Relaxed point defects in TiNb4Si3 (I4/mcm)

Each is one defect in a periodic cell, named by the atoms that it adds and removes. Nearby atoms may have rearranged, and its site needn't be the most stable one. Unless it was free, the lattice is the bulk crystal's, which may come from another functional.

One interstitial He atom (HeNb8Si6Ti2), relaxed in r2SCAN with the lattice free:
17
Lattice="-6.5496 0 0.0001 6.5496 -6.5496 -0.0002 -16.374 16.374 5.9975" pbc="T T T"
Si 0.94 -4.117 0.042
Ti -3.177 -3.275 0.006
Si -0.745 -2.433 0.042
Ti -6.452 0 0.006
Nb -7.604 2.123 1.717
Nb -5.3 4.427 1.717
Nb -2.101 -1.076 1.783
Nb -4.254 1.076 1.783
Si -9.727 3.275 3.005
He -6.452 3.275 3.005
Si -13.002 6.55 3.005
Nb -10.803 5.473 4.227
Nb -8.651 7.626 4.227
Nb -11.85 8.673 4.293
Nb -14.154 10.976 4.293
Si -12.159 10.667 5.967
Si -20.394 15.532 5.968
